Relaxed crystal structures

SnGeF6 (R-3), relaxed in r2SCAN:
{"group": "R-3", "cell": {"a": 5.268, "c": 14.667}, "sites": [["Sn", "3a", 0, 0, 0], ["Ge", "3b", 0, 0, 0.5], ["F", "18f", 0.0171, 0.2874, 0.4286]]}

SnGeF6 (R-3), relaxed in r2SCAN:
{"group": "R-3", "cell": {"a": 5.357, "c": 14.905}, "sites": [["Sn", "3a", 0, 0, 0], ["Ge", "3b", 0, 0, 0.5], ["F", "18f", 0.0214, 0.3794, 0.744]]}

TiGeF6 (P1), relaxed in r2SCAN:
{"group": "P1", "cell": {"a": 5.048, "b": 6.152, "c": 8.379, "alpha": 75.92, "beta": 78.5, "gamma": 86.13}, "sites": [["Ti", "1a", 0, 0, 0], ["Ti", "1a", 0.4247, 0.3853, 0.4453], ["Ge", "1a", 0.4959, 0.4331, 0.9864], ["Ge", "1a", 0.8548, 0.8291, 0.4709], ["F", "1a", 0.0296, 0.9213, 0.2459], ["F", "1a", 0.0794, 0.5597, 0.4805], ["F", "1a", 0.1613, 0.2855, 0.0131], ["F", "1a", 0.2676, 0.1247, 0.4755], ["F", "1a", 0.3348, 0.9026, 0.9376], ["F", "1a", 0.3687, 0.4763, 0.2064], ["F", "1a", 0.4537, 0.3659, 0.6562], ["F", "1a", 0.5914, 0.6938, 0.3912], ["F", "1a", 0.6522, 0.1518, 0.09], ["F", "1a", 0.7542, 0.2856, 0.3716], ["F", "1a", 0.8469, 0.7366, 0.0353], ["F", "1a", 0.9291, 0.127, 0.8001]]}

TiGeF6 (P1), relaxed in r2SCAN:
{"group": "P1", "cell": {"a": 4.981, "b": 6.228, "c": 7.731, "alpha": 86.89, "beta": 75.87, "gamma": 85.85}, "sites": [["Ti", "1a", 0, 0, 0], ["Ti", "1a", 0.26, 0.4489, 0.4623], ["Ge", "1a", 0.5194, 0.5686, 0.9761], ["Ge", "1a", 0.8071, 0.9977, 0.501], ["F", "1a", 0.0716, 0.4182, 0.6879], ["F", "1a", 0.126, 0.2453, 0.0422], ["F", "1a", 0.1305, 0.1612, 0.4164], ["F", "1a", 0.212, 0.9533, 0.7828], ["F", "1a", 0.2867, 0.8111, 0.0895], ["F", "1a", 0.414, 0.6897, 0.4882], ["F", "1a", 0.4935, 0.44, 0.2065], ["F", "1a", 0.5811, 0.263, 0.509], ["F", "1a", 0.7038, 0.1132, 0.9295], ["F", "1a", 0.7924, 0.9869, 0.2588], ["F", "1a", 0.8329, 0.7107, 0.0056], ["F", "1a", 0.9864, 0.5743, 0.3763]]}

YbGeF6 (R-3), relaxed in r2SCAN:
{"group": "R-3", "cell": {"a": 5.345, "c": 14.357}, "sites": [["Ge", "3a", 0, 0, 0], ["Yb", "3b", 0, 0, 0.5], ["F", "18f", 0.2636, 0.2889, 0.0734]]}

TiGeF6 (P213), relaxed in r2SCAN:
{"group": "P2_13", "cell": {"a": 8.107}, "sites": [["Ti", "4a", 0.0761, 0.0761, 0.0761], ["Ge", "4a", 0.4858, 0.4858, 0.4858], ["F", "12b", 0.3232, 0.1078, 0.0797], ["F", "12b", 0.8604, 0.0712, 0.1137]]}

TiGeF6 (P-1), relaxed in r2SCAN:
{"group": "P-1", "cell": {"a": 5.064, "b": 6.189, "c": 8.228, "alpha": 102.98, "beta": 79.19, "gamma": 93.64}, "sites": [["Ti", "2i", 0.3016, 0.2159, 0.2779], ["Ge", "2i", 0.2027, 0.2233, 0.7493], ["F", "2i", 0.0439, 0.9464, 0.6483], ["F", "2i", 0.1455, 0.4761, 0.3211], ["F", "2i", 0.2399, 0.1115, 0.0684], ["F", "2i", 0.328, 0.2621, 0.5233], ["F", "2i", 0.4649, 0.9229, 0.2748], ["F", "2i", 0.3667, 0.6805, 0.7777]]}
